Relaxed structures from a DFT study of a free-standing (111) film of 5 cation layers cut from monoclinic (P21/c) Hf0.5Zr0.5O2; Hf and Zr in alternate planes, at +3% biaxial strain, bare

They can include metastable forms, forms that only their symmetry keeps from distorting, and reference structures, such as a clean host or a free molecule. Many lattices were held, and may come from another functional. Learned potentials proposed many of the starting structures, and made any amorphous part.

A bulk crystal (2 Hf, 8 O and 2 Zr atoms), relaxed in r2SCAN+rVV10 with the lattice of the film's plane held:
12
Lattice="7.5138 0 0 -3.2237 6.9166 0 3.7182 2.3728 2.7571" pbc="T T T"
O 7.215 1.242 0.239
O 2.646 0.554 0.483
O 4.925 2.997 0.708
O 1.372 4.048 0.861
Zr 6.964 3.047 1.189
Zr 2.95 2.556 1.296
Hf 5.055 6.737 1.465
Hf 1.039 6.243 1.569
O 6.626 5.272 1.891
O 3.085 6.281 2.022
O 5.346 8.727 2.295
O 0.827 8.032 2.525

A film (10 Hf, 40 O and 10 Zr atoms), relaxed in r2SCAN+rVV10:
60
Lattice="7.5138 0 0 -3.2237 6.9166 0 0 0 27.2" pbc="T T F"
O -0.927 6.229 7.025
O -0.092 1.114 7.322
O 1.996 5.462 7.327
O 3.636 2.169 7.506
Zr 1.924 1.028 7.909
Zr 5.694 0.518 8.019
Hf 0.095 4.991 8.231
Hf 3.458 4.121 8.273
O 1.491 3.308 8.641
O -1.924 4.185 8.587
O 0.384 6.798 9.108
O 3.468 6.085 9.239
O 5.889 1.614 9.738
O 1.368 0.952 9.956
O 3.583 3.485 10.172
O 0.017 4.512 10.354
Zr 5.664 3.471 10.593
Zr 1.6 2.967 10.773
Hf 6.984 0.214 10.964
Hf -0.257 6.677 11.091
O -2.183 5.686 11.382
O 1.803 6.662 11.518
O -0.236 2.226 11.746
O 2.765 1.571 11.981
O 2.1 4.032 12.481
O 5.071 3.338 12.689
O -0.171 5.813 12.983
O 3.797 6.83 13.115
Zr 1.878 5.824 13.442
Zr -2.142 5.32 13.535
Hf 3.178 2.623 13.701
Hf -0.845 2.111 13.782
O 4.742 1.142 14.104
O 1.212 2.119 14.221
O 3.473 4.589 14.561
O -1.028 3.888 14.756
O -1.689 6.351 15.257
O 1.258 5.696 15.5
O 6.751 1.262 15.677
O 3.211 2.286 15.847
Zr 1.284 1.263 16.14
Zr 4.787 0.811 16.261
Hf -0.561 4.959 16.461
Hf 2.887 4.458 16.635
O 1.01 3.451 16.884
O 4.977 4.45 17.044
O 2.886 0.06 17.286
O 2.701 6.309 17.481
O 5.109 1.834 17.987
O 0.631 1.123 18.135
O 2.978 3.768 18.617
O -0.461 4.674 18.598
Zr 0.963 2.935 19.041
Zr 5.088 3.843 18.98
Hf 6.1 0.507 19.171
Hf -0.844 6.875 19.29
O -2.593 5.807 19.731
O -0.955 2.453 19.916
O 1.141 6.807 19.873
O 2.026 1.698 20.175
